Relaxed surfaces of Sc6GeS3 (P21/m)

Miller indices refer to the conventional cell with roughly a = 10.8 Å, b = 3.7 Å, c = 11.0 Å, beta = 115.0°. A slab's termination, or an adsorbate's site, needn't be the most stable one. Unless it was free, the lattice is the bulk crystal's, which may come from another functional.

A (001) slab with GeSSc2 beyond the crystal's formula (4 Ge, 10 S and 20 Sc atoms), relaxed in r2SCAN:
34
Lattice="3.7026 0 0 0 10.7715 0 0 0 30.1872" pbc="T T F"
S 2.777 3.548 7.132
Sc 2.777 1.13 7.54
Sc 2.777 5.766 8.256
S 0.926 7.461 8.471
Sc 0.926 3.253 9.008
Ge 0.926 0.312 9.275
Sc 2.777 9.018 9.456
Ge 2.777 4.363 10.739
Sc 0.926 6.429 10.9
Sc 2.777 1.451 10.969
S 2.777 7.973 11.783
Sc 0.926 9.65 12.328
S 0.926 1.36 12.717
Sc 0.926 3.836 12.752
Sc 2.777 6.466 13.845
Sc 2.777 1.26 14.414
S 2.777 3.901 14.572
S 0.926 6.87 15.615
Sc 0.926 9.512 15.773
Sc 0.926 4.305 16.343
Sc 2.777 6.935 17.435
S 2.777 9.412 17.47
Sc 2.777 1.121 17.86
S 0.926 2.799 18.404
Sc 0.926 9.321 19.219
Sc 2.777 4.343 19.287
Ge 0.926 6.408 19.448
Sc 0.926 1.753 20.731
Ge 2.777 10.46 20.912
Sc 2.777 7.519 21.179
S 2.777 3.311 21.717
Sc 0.926 5.005 21.932
Sc 0.926 9.642 22.647
S 0.926 7.224 23.055

A (001) slab with GeSSc4 beyond the crystal's formula (8 Ge, 22 S and 46 Sc atoms), relaxed in r2SCAN:
76
Lattice="7.4052 0 0 0 10.7715 0 0 0 33.7984" pbc="T T F"
S 4.629 0.82 7.308
Sc 4.629 3.332 7.627
Sc 4.629 9.258 8.534
Sc 0.926 9.35 8.711
S 2.642 3.492 8.951
S 6.616 3.492 8.951
Sc 2.858 0.982 9.181
Sc 6.4 0.982 9.181
Sc 2.904 5.805 9.922
Sc 6.354 5.804 9.922
S 0.926 7.395 10.343
S 4.629 7.548 10.415
Sc 0.926 3.234 10.83
Sc 4.629 3.281 10.832
Ge 0.926 0.313 10.998
Ge 4.629 0.301 11.145
Sc 2.75 9.033 11.295
Sc 6.508 9.033 11.295
Ge 2.776 4.371 12.51
Ge 6.482 4.37 12.511
Sc 0.927 6.431 12.716
Sc 4.628 6.431 12.708
Sc 6.512 1.448 12.765
Sc 2.745 1.45 12.764
S 2.781 7.975 13.625
S 6.477 7.974 13.625
Sc 4.63 9.68 14.138
Sc 0.925 9.635 14.216
S 0.93 1.351 14.528
S 4.625 1.383 14.49
Sc 0.927 3.831 14.523
Sc 4.627 3.846 14.536
Sc 2.772 6.46 15.678
Sc 6.485 6.453 15.676
Sc 2.794 1.249 16.215
Sc 6.463 1.244 16.197
S 2.775 3.893 16.366
S 6.482 3.892 16.36
S 0.923 6.879 17.439
S 4.63 6.878 17.432
Sc 0.942 9.528 17.602
Sc 4.611 9.523 17.583
Sc 0.92 4.318 18.122
Sc 4.633 4.312 18.12
Sc 2.778 6.926 19.263
Sc 6.478 6.941 19.275
S 2.78 9.388 19.308
S 6.475 9.42 19.271
Sc 6.48 1.136 19.582
Sc 2.775 1.091 19.66
S 0.928 2.798 20.173
S 4.624 2.797 20.173
Sc 0.893 9.323 21.033
Sc 4.66 9.321 21.034
Sc 2.777 4.34 21.091
Sc 6.479 4.34 21.082
Ge 0.924 6.401 21.287
Ge 4.629 6.401 21.288
Sc 0.897 1.738 22.504
Sc 4.656 1.739 22.503
Ge 2.776 10.471 22.653
Ge 6.479 10.459 22.8
Sc 2.777 7.491 22.967
Sc 6.479 7.538 22.969
S 2.776 3.223 23.384
S 6.479 3.377 23.455
Sc 1.051 4.967 23.876
Sc 4.502 4.967 23.877
Sc 1.005 9.789 24.617
Sc 4.547 9.789 24.617
S 0.789 7.28 24.848
S 4.764 7.28 24.848
Sc 6.479 1.422 25.088
Sc 2.776 1.514 25.265
Sc 2.777 7.44 26.172
S 2.776 9.952 26.491

A (001) slab with GeSSc2 beyond the crystal's formula (8 Ge, 22 S and 44 Sc atoms), relaxed in r2SCAN:
74
Lattice="3.7026 0 0 0 21.5429 0 0 0 33.7984" pbc="T T F"
S 0.926 0.775 7.444
Sc 0.926 3.263 7.648
Sc 0.926 20.099 8.635
S 2.777 14.294 8.886
S 2.777 3.425 9.24
Sc 2.777 0.943 9.266
Sc 2.777 11.886 9.325
Sc 2.777 5.797 10.009
Sc 2.777 16.507 9.996
S 0.926 7.503 10.298
S 0.926 18.172 10.314
Sc 0.926 14.034 10.781
Sc 0.926 3.259 10.99
Ge 0.926 11.11 11.072
Ge 0.926 0.223 11.208
Sc 2.777 19.74 11.235
Sc 2.777 9.039 11.271
Ge 2.777 15.125 12.525
Ge 2.777 4.429 12.629
Sc 0.926 6.465 12.712
Sc 0.926 17.183 12.696
Sc 2.777 1.437 12.831
Sc 2.777 12.238 12.764
S 2.777 7.993 13.602
S 2.777 18.741 13.59
Sc 0.926 9.674 14.134
Sc 0.926 20.426 14.111
S 0.926 12.15 14.517
Sc 0.926 14.621 14.546
S 0.926 1.346 14.56
Sc 0.926 3.818 14.597
Sc 2.777 6.433 15.636
Sc 2.777 17.249 15.661
Sc 2.777 1.238 16.242
Sc 2.777 12.048 16.218
S 2.777 3.88 16.419
S 2.777 14.683 16.367
S 0.926 6.891 17.379
S 0.926 17.631 17.431
Sc 0.926 9.534 17.556
Sc 0.926 20.266 17.58
Sc 0.926 15.065 18.137
Sc 0.926 4.338 18.162
Sc 2.777 6.953 19.201
S 2.777 9.426 19.238
Sc 2.777 17.693 19.252
S 2.777 20.164 19.281
Sc 2.777 1.098 19.664
Sc 2.777 11.889 19.688
S 0.926 2.778 20.196
S 0.926 13.574 20.209
Sc 0.926 9.334 20.968
Sc 0.926 20.077 21.034
Sc 2.777 4.306 21.086
Sc 2.777 15.131 21.102
Ge 0.926 6.342 21.169
Ge 0.926 17.189 21.273
Sc 0.926 1.732 22.527
Ge 2.777 10.548 22.59
Sc 0.926 12.574 22.564
Ge 2.777 21.204 22.726
Sc 2.777 7.512 22.808
Sc 2.777 18.281 23.018
S 2.777 3.269 23.5
S 2.777 14.143 23.484
Sc 0.926 4.974 23.789
Sc 0.926 15.807 23.803
Sc 0.926 9.828 24.533
Sc 0.926 20.429 24.474
S 0.926 7.347 24.559
S 0.926 18.02 24.912
Sc 2.777 12.215 25.164
Sc 2.777 7.509 26.15
S 2.777 9.996 26.354

A (001) slab with Ge2S2Sc6 beyond the crystal's formula (8 Ge, 20 S and 42 Sc atoms), relaxed in r2SCAN:
70
Lattice="3.7026 0 0 0 21.5429 0 0 0 32.2334" pbc="T T F"
Sc 0.926 20.188 7.907
S 2.777 3.58 8.138
S 2.777 14.362 8.159
Sc 2.777 1.081 8.291
Sc 2.777 11.946 8.565
Sc 2.777 5.794 9.267
Sc 2.777 16.571 9.29
S 0.926 7.493 9.49
S 0.926 18.261 9.581
Sc 0.926 3.267 9.973
Sc 0.926 14.074 10.043
Ge 0.926 0.366 10.179
Ge 0.926 11.114 10.281
Sc 2.777 9.042 10.482
Sc 2.777 19.84 10.518
Ge 2.777 4.35 11.727
Ge 2.777 15.152 11.802
Sc 0.926 6.423 11.903
Sc 2.777 1.439 11.961
Sc 2.777 12.235 11.983
Sc 0.926 17.219 11.95
S 2.777 7.965 12.797
S 2.777 18.764 12.855
Sc 0.926 9.639 13.358
Sc 0.926 20.431 13.445
S 0.926 1.377 13.704
S 0.926 12.119 13.726
Sc 0.926 3.847 13.753
Sc 0.926 14.592 13.79
Sc 2.777 6.484 14.874
Sc 2.777 17.186 14.868
Sc 2.777 1.268 15.417
Sc 2.777 11.984 15.415
S 2.777 3.912 15.576
S 2.777 14.634 15.62
S 0.926 17.68 16.614
S 0.926 6.86 16.658
Sc 0.926 9.503 16.816
Sc 0.926 20.33 16.818
Sc 0.926 4.288 17.359
Sc 0.926 15.129 17.365
Sc 2.777 17.722 18.444
Sc 2.777 6.925 18.481
S 2.777 9.394 18.529
S 2.777 20.196 18.507
Sc 2.777 11.883 18.789
Sc 2.777 1.132 18.876
S 0.926 2.807 19.437
S 0.926 13.55 19.378
Sc 2.777 4.348 20.331
Sc 0.926 9.332 20.273
Sc 2.777 15.095 20.283
Sc 0.926 20.08 20.25
Ge 0.926 17.162 20.432
Ge 0.926 6.421 20.507
Sc 0.926 12.474 21.715
Sc 0.926 1.73 21.752
Ge 2.777 21.2 21.953
Ge 2.777 10.406 22.054
Sc 2.777 18.24 22.19
Sc 2.777 7.504 22.26
S 2.777 3.279 22.744
S 2.777 14.053 22.652
Sc 0.926 15.744 22.943
Sc 0.926 4.978 22.966
Sc 0.926 20.369 23.669
Sc 0.926 9.69 23.943
S 0.926 7.192 24.095
S 0.926 17.952 24.074
Sc 2.777 12.126 24.326

A (001) slab with GeS beyond the crystal's formula (8 Ge, 22 S and 42 Sc atoms), relaxed in r2SCAN:
72
Lattice="7.4052 0 0 0 10.7715 0 0 0 33.7984" pbc="T T F"
S 4.629 0.787 7.293
Sc 4.629 3.191 7.668
S 2.614 3.474 8.946
S 6.643 3.474 8.946
Sc 2.996 0.997 9.259
Sc 6.262 0.997 9.259
Sc 2.862 5.744 10.046
Sc 6.395 5.744 10.046
S 0.926 7.384 10.272
S 4.629 7.508 10.273
Sc 0.926 3.185 10.848
Sc 4.629 3.239 10.83
Ge 0.926 0.314 10.972
Ge 4.629 0.268 11.275
Sc 2.758 8.992 11.251
Sc 6.5 8.992 11.251
Ge 2.776 4.353 12.526
Ge 6.481 4.353 12.527
Sc 0.927 6.427 12.707
Sc 4.628 6.417 12.692
Sc 2.729 1.453 12.794
Sc 6.529 1.451 12.794
S 2.784 7.973 13.582
S 6.474 7.971 13.582
Sc 0.924 9.63 14.147
Sc 4.631 9.689 14.059
S 4.626 1.383 14.523
Sc 0.928 3.828 14.537
S 0.929 1.34 14.567
Sc 4.626 3.846 14.556
Sc 2.765 6.492 15.663
Sc 6.491 6.485 15.661
Sc 2.798 1.272 16.245
Sc 6.46 1.274 16.231
S 2.774 3.911 16.375
S 6.483 3.917 16.358
S 0.922 6.855 17.441
S 4.631 6.86 17.423
Sc 0.945 9.497 17.568
Sc 4.607 9.5 17.554
Sc 0.914 4.286 18.137
Sc 4.64 4.279 18.135
Sc 2.779 6.926 19.243
S 6.476 9.431 19.231
Sc 6.477 6.943 19.261
S 2.779 9.389 19.276
Sc 2.774 1.082 19.74
Sc 6.481 1.141 19.651
S 0.932 2.801 20.217
S 4.621 2.799 20.217
Sc 0.876 9.32 21.004
Sc 4.676 9.318 21.004
Sc 6.478 4.345 21.091
Sc 2.777 4.355 21.106
Ge 0.924 6.418 21.271
Ge 4.629 6.418 21.272
Sc 0.905 1.78 22.548
Sc 4.647 1.78 22.547
Ge 2.776 10.504 22.524
Ge 6.479 10.458 22.826
Sc 2.776 7.532 22.969
Sc 6.479 7.586 22.951
S 2.776 3.263 23.525
S 6.479 3.387 23.526
Sc 1.01 5.028 23.753
Sc 4.543 5.027 23.752
Sc 1.143 9.774 24.539
Sc 4.41 9.774 24.539
S 0.762 7.298 24.852
S 4.791 7.298 24.853
Sc 2.776 7.58 26.131
S 2.776 9.984 26.506

A (001) slab with GeSSc4 beyond the crystal's formula (4 Ge, 10 S and 22 Sc atoms), relaxed in r2SCAN:
36
Lattice="3.7026 0 0 0 10.7715 0 0 0 32.2334" pbc="T T F"
Sc 0.926 9.447 7.894
S 2.777 3.608 8.149
Sc 2.777 1.11 8.297
Sc 2.777 5.818 9.275
S 0.926 7.515 9.562
Sc 0.926 3.308 9.989
Ge 0.926 0.388 10.175
Sc 2.777 9.086 10.513
Ge 2.777 4.368 11.762
Sc 0.926 6.442 11.924
Sc 2.777 1.447 11.959
S 2.777 7.985 12.838
Sc 0.926 9.649 13.44
S 0.926 1.366 13.698
Sc 0.926 3.834 13.764
Sc 2.777 6.438 14.872
Sc 2.777 1.226 15.403
S 2.777 3.879 15.598
S 0.926 6.892 16.635
Sc 0.926 9.545 16.831
Sc 0.926 4.333 17.362
Sc 2.777 6.937 18.469
S 2.777 9.406 18.535
Sc 2.777 1.122 18.793
S 0.926 2.787 19.395
Sc 2.777 4.329 20.31
Sc 0.926 9.325 20.275
Ge 0.926 6.403 20.472
Sc 0.926 1.685 21.721
Ge 2.777 10.383 22.058
Sc 2.777 7.463 22.244
S 2.777 3.257 22.672
Sc 0.926 4.954 22.958
Sc 0.926 9.661 23.936
S 0.926 7.163 24.085
Sc 2.777 1.325 24.339

A (001) slab with GeS3Sc4 beyond the crystal's formula (8 Ge, 24 S and 46 Sc atoms), relaxed in r2SCAN:
78
Lattice="7.4052 0 0 0 10.7715 0 0 0 33.7984" pbc="T T F"
S 0.925 0.368 7.382
S 4.628 0.752 7.373
Sc 4.628 3.283 7.641
Sc 4.628 9.202 8.548
Sc 0.926 9.072 8.569
S 2.655 3.425 9.001
S 6.601 3.425 9
Sc 2.727 0.899 9.102
Sc 6.529 0.899 9.102
Sc 2.909 5.766 9.898
Sc 6.348 5.765 9.898
S 0.926 7.319 10.378
S 4.628 7.493 10.425
Sc 0.925 3.226 10.881
Sc 4.628 3.263 10.859
Ge 4.628 0.296 11.08
Ge 0.926 0.26 11.152
Sc 2.763 9.006 11.251
Sc 6.494 9.006 11.25
Ge 2.78 4.363 12.527
Ge 6.476 4.364 12.529
Sc 0.926 6.416 12.749
Sc 4.627 6.42 12.725
Sc 2.775 1.436 12.78
Sc 6.481 1.436 12.779
S 2.778 7.981 13.608
S 6.478 7.98 13.608
Sc 0.924 9.665 14.126
Sc 4.63 9.668 14.141
S 0.926 1.363 14.529
S 4.628 1.37 14.516
Sc 0.927 3.832 14.544
Sc 4.626 3.837 14.55
Sc 2.771 6.463 15.672
Sc 6.485 6.459 15.669
Sc 2.782 1.249 16.216
Sc 6.475 1.247 16.214
S 2.775 3.894 16.376
S 6.481 3.893 16.371
S 0.924 6.878 17.428
S 4.63 6.877 17.423
Sc 0.931 9.525 17.584
Sc 4.623 9.523 17.582
Sc 0.92 4.312 18.129
Sc 4.634 4.308 18.127
Sc 2.779 6.934 19.248
Sc 6.478 6.939 19.255
S 2.777 9.401 19.282
S 6.48 9.409 19.269
Sc 2.776 1.103 19.658
Sc 6.481 1.106 19.672
S 0.927 2.791 20.191
S 4.627 2.79 20.19
Sc 6.479 4.356 21.049
Sc 0.924 9.336 21.019
Sc 4.63 9.335 21.019
Sc 2.778 4.352 21.074
Ge 0.929 6.408 21.27
Ge 4.625 6.409 21.271
Sc 0.912 1.766 22.548
Sc 4.642 1.766 22.548
Ge 6.48 10.511 22.646
Ge 2.777 10.475 22.718
Sc 2.777 7.508 22.939
Sc 6.48 7.545 22.917
S 2.777 3.279 23.373
S 6.48 3.452 23.42
Sc 1.057 5.006 23.9
Sc 4.496 5.006 23.9
Sc 0.876 9.872 24.696
Sc 4.678 9.872 24.696
S 0.804 7.346 24.798
S 4.75 7.347 24.798
Sc 6.479 1.7 25.229
Sc 2.777 1.57 25.251
Sc 2.777 7.489 26.157
S 2.777 10.02 26.426
S 6.48 10.403 26.417

A (001) slab with S2 beyond the crystal's formula (4 Ge, 14 S and 24 Sc atoms), relaxed in r2SCAN:
42
Lattice="7.4052 0 0 0 10.7715 0 0 0 25.8371" pbc="T T F"
S 6.464 2.735 8.337
S 0.92 6.766 8.417
S 4.63 6.764 8.417
Sc 1.138 9.262 8.575
Sc 4.416 9.269 8.577
Sc 0.71 4.375 9.337
Sc 4.829 4.373 9.343
S 6.48 9.574 9.967
Sc 2.782 6.876 10.206
Sc 6.468 7.007 10.23
S 2.778 9.351 10.349
Sc 6.474 1.312 10.506
Sc 2.778 1.033 10.873
S 0.944 2.781 11.322
S 4.608 2.781 11.343
Sc 0.86 9.355 11.948
Sc 4.703 9.374 11.938
Sc 2.771 4.373 12.138
Sc 6.494 4.404 12.186
Ge 0.921 6.429 12.201
Ge 4.622 6.4 12.279
Ge 2.783 10.509 13.558
Ge 6.484 10.48 13.637
Sc 0.911 1.734 13.651
Sc 4.634 1.764 13.699
Sc 2.702 7.535 13.899
Sc 6.545 7.554 13.889
S 2.797 3.357 14.494
S 6.461 3.356 14.515
Sc 4.628 5.105 14.964
Sc 0.931 4.826 15.331
S 4.627 7.558 15.488
Sc 0.937 9.902 15.607
Sc 4.623 10.033 15.631
S 0.925 7.336 15.87
Sc 2.576 1.765 16.494
Sc 6.695 1.763 16.5
Sc 2.989 7.64 17.26
Sc 6.267 7.647 17.262
S 2.775 10.145 17.42
S 6.485 10.143 17.42
S 0.941 3.403 17.5

A (100) slab with O added as an adsorbate (4 Ge, 1 O, 12 S and 24 Sc atoms), relaxed in RPBE with the first 20 atoms held:
41
Lattice="7.4912 0 0 0 11.0903 0 0 0 23.8602" pbc="T T F"
S 2.809 1.946 6.455
S 6.555 1.946 6.455
Sc 2.809 4.363 6.802
Sc 6.555 4.363 6.802
S 0.936 9.017 7.297
S 4.682 9.017 7.297
Sc 2.809 10.732 7.333
Sc 6.555 10.732 7.333
Sc 2.809 7.428 8.213
Sc 6.555 7.428 8.213
Sc 0.936 2.181 8.363
Sc 4.682 2.181 8.363
Ge 0.936 5.327 8.45
Ge 4.682 5.327 8.45
Sc 0.936 9.993 9.872
Sc 4.682 9.993 9.872
Sc 2.809 4.323 10.261
Sc 6.555 4.323 10.261
S 2.809 8.41 10.521
S 6.555 8.41 10.521
S 0.94 2.678 10.836
S 4.679 2.678 10.836
Sc 0.973 6.755 11.09
Sc 4.646 6.755 11.09
Sc 2.809 1.089 11.492
Sc 6.555 1.097 11.493
Ge 6.555 5.722 12.771
Sc 6.555 8.988 12.942
Sc 2.809 8.879 13.011
Sc 0.951 3.671 13.139
Sc 4.667 3.671 13.139
Ge 2.809 5.854 13.138
Sc 0.929 0.362 14.02
Sc 4.69 0.362 14.02
S 2.809 2.067 14.052
S 6.555 2.103 14.051
Sc 0.616 6.611 14.849
Sc 5.003 6.61 14.849
S 0.935 9.107 14.791
S 4.684 9.107 14.791
O 6.555 6.323 15.934

A (100) slab (4 Ge, 12 S and 24 Sc atoms), relaxed in RPBE with the first 20 atoms held:
40
Lattice="7.4912 0 0 0 11.0903 0 0 0 23.8602" pbc="T T F"
S 2.809 1.946 6.455
S 6.555 1.946 6.455
Sc 2.809 4.363 6.802
Sc 6.555 4.363 6.802
S 0.936 9.017 7.297
S 4.682 9.017 7.297
Sc 2.809 10.732 7.333
Sc 6.555 10.732 7.333
Sc 2.809 7.428 8.213
Sc 6.555 7.428 8.213
Sc 0.936 2.181 8.363
Sc 4.682 2.181 8.363
Ge 0.936 5.327 8.45
Ge 4.682 5.327 8.45
Sc 0.936 9.993 9.872
Sc 4.682 9.993 9.872
Sc 2.809 4.323 10.261
Sc 6.555 4.323 10.261
S 2.809 8.41 10.521
S 6.555 8.41 10.521
S 0.937 2.68 10.839
S 4.681 2.68 10.839
Sc 0.936 6.766 11.098
Sc 4.682 6.766 11.098
Sc 2.809 1.093 11.483
Sc 6.555 1.096 11.478
Ge 2.809 5.763 12.911
Ge 6.555 5.756 12.901
Sc 2.809 8.907 12.998
Sc 6.555 8.902 13
Sc 0.935 3.662 13.149
Sc 4.683 3.663 13.15
Sc 0.939 0.354 14.021
Sc 4.68 0.354 14.021
S 2.809 2.069 14.061
S 6.555 2.066 14.058
Sc 0.929 6.723 14.556
Sc 4.689 6.723 14.556
S 0.937 9.142 14.905
S 4.682 9.142 14.905

A (20-1) slab (4 Ge, 12 S and 24 Sc atoms), relaxed in RPBE with the first 20 atoms held:
40
Lattice="3.7456 0 0 0 20.1683 0 0 0 24.9596" pbc="T T F"
S 0.936 7.113 6.254
S 2.809 3.538 6.7
S 2.809 17.83 7.154
Sc 0.936 16.075 7.408
Sc 2.809 5.976 7.501
S 2.809 10.71 7.568
Sc 0.936 12.486 7.737
Sc 0.936 8.89 7.954
Sc 0.936 2.832 8.124
Sc 0.936 19.273 8.14
Ge 2.809 14.399 8.423
Ge 0.936 5.667 9.749
Sc 2.809 17.248 9.979
Sc 2.809 11.282 10.279
Sc 2.809 0.515 10.434
Sc 0.936 14.268 10.449
Sc 2.809 7.637 10.468
S 0.936 9.473 10.518
S 0.936 2.204 10.619
Sc 2.809 3.961 10.827
S 0.936 16.559 11.684
S 2.809 13.251 11.987
Sc 0.936 5.693 12.804
S 2.809 0.138 12.995
S 2.809 7.469 12.986
Sc 0.936 2 13.107
Sc 0.936 9.193 13.15
Sc 2.809 15.547 13.184
Sc 0.936 18.495 13.454
Sc 0.936 12.599 13.78
Ge 2.809 3.931 13.855
Ge 0.936 15.472 15.228
Sc 2.809 6.662 15.395
Sc 2.809 0.747 15.499
Sc 2.809 10.528 15.549
Sc 0.936 3.915 15.867
Sc 2.809 17.382 15.955
S 0.936 19.186 16.129
Sc 2.809 13.779 16.257
S 0.936 12.005 16.532

A (20-1) slab (4 Ge, 12 S and 24 Sc atoms), relaxed in RPBE with the first 20 atoms held:
40
Lattice="3.7456 0 0 0 20.1683 0 0 0 24.9596" pbc="T T F"
S 0.936 12 5.941
Sc 2.809 13.776 6.22
S 0.936 19.181 6.393
Sc 0.936 3.939 6.587
Sc 2.809 17.387 6.592
Sc 2.809 0.791 6.909
Sc 2.809 10.533 6.932
Sc 2.809 6.687 7.078
Ge 0.936 15.449 7.269
Ge 2.809 3.969 8.597
Sc 0.936 12.615 8.698
Sc 0.936 18.555 9.147
Sc 0.936 2.031 9.337
Sc 0.936 9.154 9.302
Sc 2.809 15.569 9.317
S 2.809 0.196 9.386
S 2.809 7.464 9.487
Sc 0.936 5.708 9.696
S 2.809 13.273 10.5
S 0.936 16.564 10.827
Sc 2.809 3.966 11.644
S 0.936 2.197 11.872
S 0.936 9.498 11.895
Sc 2.809 0.459 11.951
Sc 2.809 7.622 11.992
Sc 0.936 14.267 12.003
Sc 2.809 11.343 12.236
Sc 2.809 17.23 12.607
Ge 0.936 5.704 12.781
Ge 2.809 14.419 14.043
Sc 0.936 2.892 14.349
Sc 0.936 19.284 14.343
Sc 0.936 8.915 14.477
Sc 0.936 12.509 14.753
S 2.809 10.726 14.903
Sc 2.809 6.017 15.005
Sc 0.936 16.081 15.101
S 2.809 17.848 15.371
S 2.809 3.564 15.785
S 0.936 7.178 16.227

A (20-1) slab with O added as an adsorbate (8 Ge, 1 O, 24 S and 48 Sc atoms), relaxed in RPBE with the first 40 atoms held:
81
Lattice="7.4912 0 0 0 20.1683 0 0 0 24.9596" pbc="T T F"
S 0.936 7.113 6.254
S 4.682 7.113 6.254
S 2.809 3.538 6.7
S 6.555 3.538 6.7
S 2.809 17.83 7.154
S 6.555 17.83 7.154
Sc 0.936 16.075 7.408
Sc 4.682 16.075 7.408
Sc 2.809 5.976 7.501
Sc 6.555 5.976 7.501
S 2.809 10.71 7.568
S 6.555 10.71 7.568
Sc 0.936 12.486 7.737
Sc 4.682 12.486 7.737
Sc 0.936 8.89 7.954
Sc 4.682 8.89 7.954
Sc 0.936 2.832 8.124
Sc 4.682 2.832 8.124
Sc 0.936 19.273 8.14
Sc 4.682 19.273 8.14
Ge 2.809 14.399 8.423
Ge 6.555 14.399 8.423
Ge 0.936 5.667 9.749
Ge 4.682 5.667 9.749
Sc 2.809 17.248 9.979
Sc 6.555 17.248 9.979
Sc 2.809 11.282 10.279
Sc 6.555 11.282 10.279
Sc 2.809 0.515 10.434
Sc 6.555 0.515 10.434
Sc 0.936 14.268 10.449
Sc 4.682 14.268 10.449
Sc 2.809 7.637 10.468
Sc 6.555 7.637 10.468
S 0.936 9.473 10.518
S 4.682 9.473 10.518
S 0.936 2.204 10.619
S 4.682 2.204 10.619
Sc 2.809 3.961 10.827
Sc 6.555 3.961 10.827
S 0.936 16.557 11.68
S 4.682 16.556 11.68
S 2.808 13.251 11.992
S 6.556 13.251 11.992
Sc 0.936 5.699 12.699
Sc 4.682 5.675 12.818
S 2.809 0.168 13.014
S 6.555 0.168 13.014
S 2.827 7.451 12.99
S 6.537 7.451 12.99
Sc 0.936 2.016 13.1
Sc 4.682 2.038 13.106
Sc 4.682 9.187 13.133
Sc 0.936 9.142 13.178
Sc 2.808 15.555 13.182
Sc 6.556 15.555 13.182
Sc 0.936 18.512 13.415
Sc 4.682 18.512 13.413
Sc 0.936 12.605 13.788
Sc 4.682 12.598 13.784
Ge 2.79 3.95 13.893
Ge 6.574 3.95 13.893
Ge 0.936 15.454 15.232
Ge 4.682 15.461 15.228
Sc 2.57 6.634 15.419
Sc 6.794 6.634 15.419
Sc 2.805 0.797 15.531
Sc 6.559 0.797 15.531
Sc 2.798 10.532 15.543
Sc 6.566 10.532 15.543
Sc 4.682 3.767 15.859
Sc 2.808 17.387 15.927
Sc 6.556 17.387 15.927
Sc 0.936 3.846 15.972
S 0.936 19.194 16.104
S 4.682 19.194 16.101
Sc 2.815 13.773 16.268
Sc 6.549 13.773 16.268
O 0.936 5.841 16.356
S 0.936 12.003 16.546
S 4.682 11.989 16.538

A (20-1) slab with O added as an adsorbate (8 Ge, 1 O, 24 S and 48 Sc atoms), relaxed in RPBE with the first 40 atoms held:
81
Lattice="7.4912 0 0 0 20.1683 0 0 0 24.9596" pbc="T T F"
S 0.936 7.113 6.254
S 4.682 7.113 6.254
S 2.809 3.538 6.7
S 6.555 3.538 6.7
S 2.809 17.83 7.154
S 6.555 17.83 7.154
Sc 0.936 16.075 7.408
Sc 4.682 16.075 7.408
Sc 2.809 5.976 7.501
Sc 6.555 5.976 7.501
S 2.809 10.71 7.568
S 6.555 10.71 7.568
Sc 0.936 12.486 7.737
Sc 4.682 12.486 7.737
Sc 0.936 8.89 7.954
Sc 4.682 8.89 7.954
Sc 0.936 2.832 8.124
Sc 4.682 2.832 8.124
Sc 0.936 19.273 8.14
Sc 4.682 19.273 8.14
Ge 2.809 14.399 8.423
Ge 6.555 14.399 8.423
Ge 0.936 5.667 9.749
Ge 4.682 5.667 9.749
Sc 2.809 17.248 9.979
Sc 6.555 17.248 9.979
Sc 2.809 11.282 10.279
Sc 6.555 11.282 10.279
Sc 2.809 0.515 10.434
Sc 6.555 0.515 10.434
Sc 0.936 14.268 10.449
Sc 4.682 14.268 10.449
Sc 2.809 7.637 10.468
Sc 6.555 7.637 10.468
S 0.936 9.473 10.518
S 4.682 9.473 10.518
S 0.936 2.204 10.619
S 4.682 2.204 10.619
Sc 2.809 3.961 10.827
Sc 6.555 3.961 10.827
S 0.936 16.561 11.683
S 4.683 16.561 11.683
S 2.809 13.255 11.989
S 6.555 13.254 11.988
Sc 0.924 5.703 12.831
Sc 4.694 5.703 12.83
S 2.809 0.131 12.984
S 6.555 0.124 13
S 2.809 7.506 13.012
S 6.555 7.482 12.973
Sc 0.92 2.001 13.119
Sc 4.699 2.001 13.119
Sc 0.917 9.214 13.162
Sc 4.701 9.214 13.162
Sc 2.809 15.552 13.185
Sc 6.555 15.55 13.185
Sc 0.943 18.487 13.475
Sc 4.675 18.487 13.475
Ge 2.809 3.906 13.644
Sc 0.936 12.615 13.79
Sc 4.682 12.615 13.79
Ge 6.555 3.937 13.952
Ge 0.936 15.493 15.225
Ge 4.682 15.493 15.225
Sc 6.555 6.714 15.365
Sc 2.809 0.695 15.49
Sc 6.555 0.76 15.505
Sc 2.809 6.668 15.46
Sc 6.555 10.543 15.565
Sc 2.809 10.556 15.564
Sc 1.144 4.041 15.868
Sc 4.474 4.041 15.868
Sc 2.809 17.386 15.973
Sc 6.555 17.389 15.973
S 0.929 19.193 16.146
S 4.689 19.193 16.146
Sc 2.809 13.807 16.268
Sc 6.555 13.806 16.267
S 0.936 12.034 16.541
S 4.682 12.034 16.541
O 2.809 4.978 16.618
